Relaxed surfaces of NaTiBO4 (Pnma)

Miller indices refer to the conventional cell with roughly a = 10.6 Å, b = 3.1 Å, c = 9.0 Å. A slab's termination, or an adsorbate's site, needn't be the most stable one. Unless it was free, the lattice is the bulk crystal's, which may come from another functional.

A (211) slab (20 B, 20 Na, 80 O and 20 Ti atoms), relaxed in r2SCAN with the first 48 atoms held:
140
Lattice="9.8255 0 0 1.8799 12.1563 0 0 0 27.3901" pbc="T T F"
O 1.061 4.374 11.367
O 2.301 6.935 11.394
O 3.184 9.667 11.381
O 6.274 1.293 11.63
O 9.202 6.079 11.666
B 2.314 10.771 11.656
Na 1.116 1.8 11.813
O 8.097 10.589 11.879
Ti 2.373 5.263 12.333
O 2.717 11.786 12.353
O 3.349 1.534 12.495
Ti 3.693 8.057 12.515
O 7.794 2.731 12.969
Na 4.95 11.519 13.035
B 3.751 2.548 13.192
O 6.689 7.241 13.182
O 9.617 12.027 13.218
Ti 6.346 1.423 13.543
O 2.881 3.653 13.467
O 3.765 6.385 13.454
O 5.005 8.946 13.48
Na 6.029 5.129 13.612
B 6.287 8.38 13.648
O 9.918 9.227 13.632
B 8.664 3.566 13.742
O 5.034 2.718 13.758
Na 8.923 6.817 13.778
Ti 8.606 10.523 13.847
O 9.946 3 13.91
O 1.361 5.561 13.936
O 2.245 8.293 13.923
O 8.262 4.705 14.209
B 11.2 9.397 14.198
O 7.214 12.075 14.172
Na 0.176 0.426 14.355
O 7.157 9.215 14.422
Ti 1.433 3.889 14.875
O 1.777 10.412 14.895
O 2.409 0.16 15.037
Ti 2.753 6.683 15.057
O 6.854 1.357 15.511
Na 4.01 10.145 15.577
B 2.811 1.174 15.734
O 5.749 5.867 15.724
O 8.677 10.653 15.76
O 1.941 2.279 16.009
O 2.825 5.011 15.996
O 4.065 7.572 16.023
O 6.579 4.594 7.431
O 5.595 0.064 7.498
Na 5.468 2.61 7.639
O 9.348 2.985 7.827
O 7.972 0.31 7.862
O 9.548 5.665 8.219
B 6.074 5.518 8.341
O 2.504 12.069 8.325
B 8.631 12.133 8.257
O 5.871 9.713 8.388
Ti 8.241 4.407 8.485
O 4.763 5.891 8.532
B 10.45 6.667 8.612
Na 7.874 8.031 8.592
Na 1.664 9.844 8.635
Ti 6.344 11.35 8.74
O 2.995 0.255 8.767
Ti 9.203 1.448 8.75
O 1.94 6.176 8.781
O 10.121 7.934 8.831
B 1.654 0.609 8.868
O 3.612 8.447 8.996
O 7.236 2.656 9.14
Na 1.987 3.826 9.108
O 7.073 5.984 9.137
O 1.267 1.746 9.51
O 4.287 3.13 9.503
O 8.332 11.603 9.527
Ti 3.464 6.626 9.663
Ti 4.865 9.163 10.044
B 4.642 3.979 10.447
O 8.728 4.086 10.461
O 8.629 1.145 10.601
Na 4.192 1.246 10.602
O 6.974 8.848 10.615
O 5.977 10.923 10.712
Ti 7.288 2.813 10.919
O 3.725 4.963 10.893
O 4.78 7.591 10.998
O 5.864 4.001 11.134
B 7.075 10.086 11.085
O 10.857 10.619 11.065
B 9.606 4.933 11.206
Na 7.011 6.553 11.2
Na 10.153 8.17 11.199
Ti 9.505 11.91 11.275
Ti 5.447 0.036 16.115
Na 4.798 3.775 16.191
Na 7.94 5.393 16.19
B 5.345 7.013 16.184
O 4.094 1.327 16.325
B 7.876 1.86 16.305
O 9.087 7.945 16.257
O 10.171 4.354 16.392
O 1.401 6.983 16.497
Ti 7.663 9.133 16.471
O 8.974 1.023 16.678
O 7.977 3.098 16.775
Na 10.759 10.7 16.788
O 6.322 10.801 16.789
O 6.223 7.859 16.929
B 10.309 7.967 16.943
Ti 10.086 2.783 17.346
Ti 1.662 5.32 17.727
O 6.619 0.343 17.863
O 10.664 8.816 17.887
O 3.859 10.2 17.88
O 7.878 5.961 18.253
Na 3.138 8.12 18.283
O 7.716 9.29 18.25
O 1.514 3.499 18.394
B 3.471 11.337 18.522
O 4.83 4.012 18.559
O 3.186 5.77 18.61
Ti 5.748 10.498 18.64
O 2.131 11.691 18.623
Ti 8.607 0.595 18.65
Na 3.462 2.102 18.755
Na 7.077 3.914 18.799
B 4.502 5.279 18.778
O 10.188 6.054 18.858
Ti 6.711 7.538 18.906
O 9.08 2.232 19.002
B 8.878 6.428 19.049
O 4.502 12.033 19.065
B 8.2 11.969 19.133
O 5.404 6.28 19.171
O 6.979 11.635 19.528
O 5.603 8.961 19.564
Na 9.483 9.336 19.751
O 9.357 11.882 19.893
O 8.372 7.352 19.959

A (001) slab (8 B, 8 Na, 32 O and 8 Ti atoms), relaxed in r2SCAN:
56
Lattice="3.039 0 0 0 10.6943 0 0 0 32.6137" pbc="T T F"
O 2.279 9.932 7
O 0.76 3.699 7.854
Ti 0.76 10.093 7.939
Na 2.279 5.296 8.052
O 0.76 1.259 8.25
B 0.76 2.606 8.544
O 0.76 8.115 8.554
B 0.76 8.547 9.814
O 0.76 2.766 10.037
O 0.76 9.915 9.976
Na 2.279 0.941 10.399
O 2.279 5.123 10.567
O 0.76 7.703 10.953
Ti 0.76 4.086 11.224
Ti 2.279 6.719 11.937
O 2.279 3.309 12.345
O 0.76 5.759 12.552
O 2.279 0.922 12.682
Na 0.76 9.948 13.031
B 2.279 2.138 13.158
O 2.279 7.892 13.406
O 2.279 2.484 14.528
B 2.279 7.45 14.742
Na 0.76 4.583 15.026
O 2.279 6.235 15.193
O 0.76 0.263 15.3
O 2.279 8.562 15.662
Ti 2.279 1.281 15.922
Ti 0.76 9.413 16.691
O 0.76 2.132 16.951
O 2.279 10.431 17.314
O 0.76 4.459 17.421
Na 2.279 6.111 17.587
B 0.76 3.245 17.872
O 0.76 8.21 18.086
O 0.76 2.802 19.208
B 0.76 8.556 19.456
Na 2.279 0.746 19.583
O 0.76 9.772 19.932
O 2.279 4.935 20.061
O 0.76 7.385 20.269
Ti 0.76 3.975 20.677
Ti 2.279 6.608 21.39
O 2.279 2.991 21.661
O 0.76 5.571 22.046
Na 0.76 9.754 22.215
O 2.279 0.779 22.638
O 2.279 7.928 22.577
B 2.279 2.147 22.8
O 2.279 2.58 24.06
B 2.279 8.089 24.069
O 2.279 9.436 24.363
Na 0.76 5.398 24.562
Ti 2.279 0.601 24.674
O 2.279 6.996 24.76
O 0.76 0.762 25.614
